Relaxed structures from a DFT study of Pt on Si's site next to interstitial F in Si (Fd-3m)

They can include metastable forms, forms that only their symmetry keeps from distorting, and reference structures, such as a clean host or a free molecule. Many lattices were held, and may come from another functional. Learned potentials proposed many of the starting structures, and made any amorphous part.

A supercell with the defect (1 F, 1 Pt and 215 Si atoms, charge -1), relaxed in r2SCAN:
217
Lattice="16.3327 0 0 0 0 16.3327 0 -16.3327 0" pbc="T T T"
Si 0.662 -4.774 0.641
Si 14.219 -2.033 0.611
Si 0.694 -15.67 0.691
Si 6.126 -15.665 0.694
Si 11.571 -15.651 0.685
Si 3.408 -12.967 0.697
Si 8.846 -12.933 0.683
Si 14.295 -12.934 0.684
Si 0.683 -10.216 0.682
Si 6.124 -10.212 0.656
Si 11.567 -10.209 0.683
Si 3.398 -7.479 0.662
Si 8.838 -7.473 0.684
Si 14.286 -7.491 0.678
Si 11.55 -4.762 0.678
Si 6.122 -4.746 0.693
Si 3.401 -2.044 0.679
Si 8.844 -2.038 0.687
Si 15.529 -3.445 1.92
Si 10.211 -14.293 2.044
Si 15.656 -14.305 2.042
Si 2.042 -11.591 2.038
Si 7.48 -11.558 2.024
Si 12.932 -11.571 2.042
Si 4.754 -8.862 2.01
Si 15.648 -8.855 2.038
Si 10.197 -8.847 2.036
Si 2.022 -6.132 2.015
Si 12.904 -6.139 2.031
Si 4.756 -14.335 2.076
Si 7.48 -6.113 2.053
Si 4.764 -3.381 2.062
Si 10.195 -3.403 2.054
Si 2.04 -0.712 2.065
Si 7.486 -0.685 2.064
Si 12.916 -0.685 2.055
Si 0.521 -2.093 3.243
Si 14.304 -15.668 3.414
Si 8.846 -15.638 3.417
Si 0.689 -12.955 3.409
Si 6.121 -12.909 3.381
Si 11.575 -12.933 3.406
Si 3.395 -10.212 3.387
Si 8.846 -10.212 3.399
Si 14.293 -10.215 3.406
Si 0.668 -7.488 3.394
Si 6.121 -7.52 3.372
Si 11.553 -7.494 3.403
Si 3.406 -4.797 3.374
Si 8.834 -4.753 3.432
Si 14.248 -4.773 3.389
Si 6.127 -2.031 3.45
Si 11.532 -2.032 3.431
Si 3.422 -15.715 3.48
Si 1.8 -3.552 4.531
Si 7.545 -14.183 4.734
Si 2.028 -8.86 4.749
Si 4.754 -6.181 4.728
Si 15.617 -6.137 4.747
Si 2.061 -14.303 4.78
Si 12.932 -14.306 4.764
Si 4.763 -11.557 4.752
Si 15.653 -11.589 4.761
Si 10.238 -11.544 4.761
Si 7.488 -8.851 4.759
Si 12.929 -8.846 4.759
Si 10.204 -6.125 4.771
Si 7.473 -3.398 4.811
Si 12.91 -3.398 4.768
Si 10.154 -0.681 4.817
Si 15.675 -0.713 4.76
Si 4.901 -0.613 4.875
F 2.48 -2.228 5.233
Si 0.763 -15.72 6.141
Si 11.563 -15.654 6.134
Si 6.236 -15.492 6.118
Si 14.313 -12.966 6.13
Si 3.402 -12.904 6.124
Si 8.89 -12.879 6.13
Si 0.663 -10.211 6.119
Si 6.127 -10.206 6.122
Si 11.6 -10.212 6.128
Si 3.388 -7.513 6.116
Si 8.862 -7.509 6.128
Si 14.263 -7.481 6.124
Si 6.141 -4.87 6.083
Si 0.645 -4.807 6.13
Si 11.539 -4.742 6.138
Si 14.289 -2.044 6.123
Si 8.748 -2 6.231
Si 4.15 -1.644 6.855
Si 4.649 -3.754 7.441
Si 10.231 -14.262 7.491
Si 15.692 -14.34 7.475
Si 4.776 -14.233 7.486
Si 2.033 -11.557 7.483
Si 12.95 -11.59 7.483
Si 7.503 -11.544 7.491
Si 4.762 -8.853 7.485
Si 10.234 -8.854 7.485
Si 15.614 -8.866 7.479
Si 1.981 -6.204 7.481
Si 7.506 -6.156 7.489
Si 12.92 -6.098 7.488
Si 10.163 -3.389 7.509
Si 15.673 -3.384 7.484
Si 12.929 -0.685 7.49
Si 2.166 -0.618 7.617
Si 7.394 -0.535 7.606
Pt 5.927 -2.059 8.586
Si 14.305 -15.666 8.847
Si 0.671 -12.922 8.84
Si 14.269 -10.214 8.846
Si 0.634 -7.534 8.847
Si 6.123 -7.496 8.849
Si 11.559 -7.463 8.849
Si 14.302 -4.746 8.847
Si 0.732 -2.035 8.846
Si 8.877 -15.597 8.866
Si 3.421 -15.51 8.944
Si 6.14 -12.895 8.859
Si 11.589 -12.923 8.853
Si 3.399 -10.207 8.851
Si 8.863 -10.195 8.856
Si 3.314 -4.909 8.883
Si 8.79 -4.737 8.872
Si 11.554 -2.035 8.854
Si 7.329 -3.299 10.08
Si 4.887 -0.605 10.095
Si 12.938 -14.3 10.207
Si 7.513 -14.244 10.227
Si 10.227 -11.557 10.213
Si 15.64 -11.568 10.2
Si 4.772 -11.546 10.222
Si 2.032 -8.856 10.212
Si 7.493 -8.841 10.215
Si 12.923 -8.832 10.203
Si 4.761 -6.162 10.234
Si 10.184 -6.103 10.202
Si 15.655 -6.121 10.205
Si 2.074 -3.411 10.204
Si 12.928 -3.395 10.206
Si 10.191 -0.677 10.22
Si 15.679 -0.688 10.202
Si 2.032 -14.201 10.268
Si 6.148 -4.75 11.524
Si 8.783 -2.076 11.505
Si 3.504 -2.017 11.473
Si 11.569 -15.657 11.57
Si 0.698 -15.645 11.567
Si 6.16 -15.634 11.563
Si 3.415 -12.883 11.611
Si 8.866 -12.901 11.589
Si 14.294 -12.937 11.569
Si 0.676 -10.22 11.569
Si 6.132 -10.195 11.586
Si 11.578 -10.198 11.574
Si 3.401 -7.515 11.589
Si 8.849 -7.478 11.574
Si 14.289 -7.48 11.566
Si 0.694 -4.76 11.566
Si 11.557 -4.757 11.562
Si 14.298 -2.038 11.566
Si 4.773 -14.289 12.927
Si 10.214 -14.29 12.935
Si 15.658 -14.296 12.931
Si 7.492 -11.556 12.947
Si 12.934 -11.571 12.929
Si 15.648 -8.852 12.919
Si 10.209 -8.843 12.931
Si 2.046 -6.128 12.929
Si 7.476 -6.112 12.915
Si 12.92 -6.121 12.919
Si 4.785 -3.4 12.893
Si 10.169 -3.389 12.889
Si 15.656 -3.405 12.925
Si 2.094 -0.691 12.876
Si 7.504 -0.682 12.916
Si 12.933 -0.68 12.93
Si 2.041 -11.548 12.96
Si 4.763 -8.856 12.958
Si 3.415 -15.662 14.278
Si 8.849 -15.656 14.293
Si 14.296 -15.652 14.293
Si 0.684 -12.936 14.297
Si 6.133 -12.937 14.295
Si 11.572 -12.93 14.294
Si 3.406 -10.213 14.323
Si 8.849 -10.194 14.304
Si 14.292 -10.21 14.291
Si 0.678 -7.497 14.278
Si 6.125 -7.469 14.29
Si 11.566 -7.481 14.292
Si 8.838 -4.757 14.279
Si 14.28 -4.764 14.279
Si 3.412 -4.747 14.268
Si 0.705 -2.036 14.258
Si 6.129 -2.038 14.276
Si 11.532 -2.042 14.254
Si 2.046 -14.31 15.647
Si 7.479 -8.83 15.65
Si 12.927 -8.849 15.649
Si 4.764 -6.102 15.647
Si 10.194 -6.118 15.644
Si 15.64 -6.141 15.627
Si 2.044 -3.401 15.637
Si 12.879 -3.407 15.606
Si 4.769 -0.686 15.65
Si 15.665 -0.687 15.638
Si 7.487 -14.3 15.659
Si 12.935 -14.292 15.655
Si 4.762 -11.598 15.664
Si 10.208 -11.569 15.655
Si 15.653 -11.573 15.653
Si 2.037 -8.846 15.655
Si 7.485 -3.395 15.65
Si 10.21 -0.681 15.654
